Relaxed structures: Fm-3m CsF(100) on Fm-3m PbS(100)

1 cell of CsF(100) on 1 of PbS(100), with [01-1] along [011]; the film is strained by −0.1% and −0.1% in the plane and +0.3% along its normal. The learned potential PET-MAD placed the film on the substrate, for up to three pairs of terminations. DFT then relaxed up to 6 Å on each side of the interface, with the rest of the substrate held and the rest of the film rigid, and the same atoms of each slab alone.

The interface (7 Cs, 7 F, 8 Pb and 8 S atoms), relaxed in r2SCAN+rVV10:
30
Lattice="4.2033 0 0 0 4.2033 0 0 0 56" pbc="T T F"
Pb 2.106 2.104 7.028
S 0.006 0.008 7.074
S 2.107 2.099 9.805
Pb 0.003 4.201 9.849
S 0 0 12.958
Pb 2.102 2.102 12.958
Pb 0 0 15.93
S 2.102 2.102 15.93
S 0 0 18.902
Pb 2.102 2.102 18.902
Pb 0 0 21.875
S 2.102 2.102 21.875
Pb 2.092 2.102 24.904
S 4.197 4.196 25.007
S 2.115 2.071 27.706
Pb 4.18 0.033 27.843
F 4.147 0.076 30.855
Cs 2.043 2.18 31.058
Cs 4.141 0.09 33.981
F 2.036 2.198 34.041
F 4.126 0.085 36.984
Cs 2.024 2.187 36.984
Cs 4.126 0.085 39.969
F 2.024 2.187 39.969
F 4.126 0.085 42.953
Cs 2.024 2.187 42.953
Cs 4.133 0.093 45.946
F 2.023 2.195 46.015
F 4.121 0.086 48.852
Cs 2.022 2.188 48.963

The strained slab of Fm-3m CsF(100) alone (7 Cs and 7 F atoms), relaxed in r2SCAN+rVV10:
14
Lattice="4.2033 0 0 0 4.2033 0 0 0 32" pbc="T T F"
Cs 2.033 2.174 7.002
F 4.132 0.071 7.109
F 2.022 2.181 9.95
Cs 4.126 0.074 10.024
F 4.123 0.078 13.02
Cs 2.021 2.18 13.02
Cs 4.123 0.078 16.005
F 2.021 2.18 16.005
F 4.123 0.078 18.989
Cs 2.021 2.18 18.989
Cs 4.13 0.086 21.981
F 2.02 2.188 22.05
F 4.118 0.079 24.888
Cs 2.019 2.181 24.998
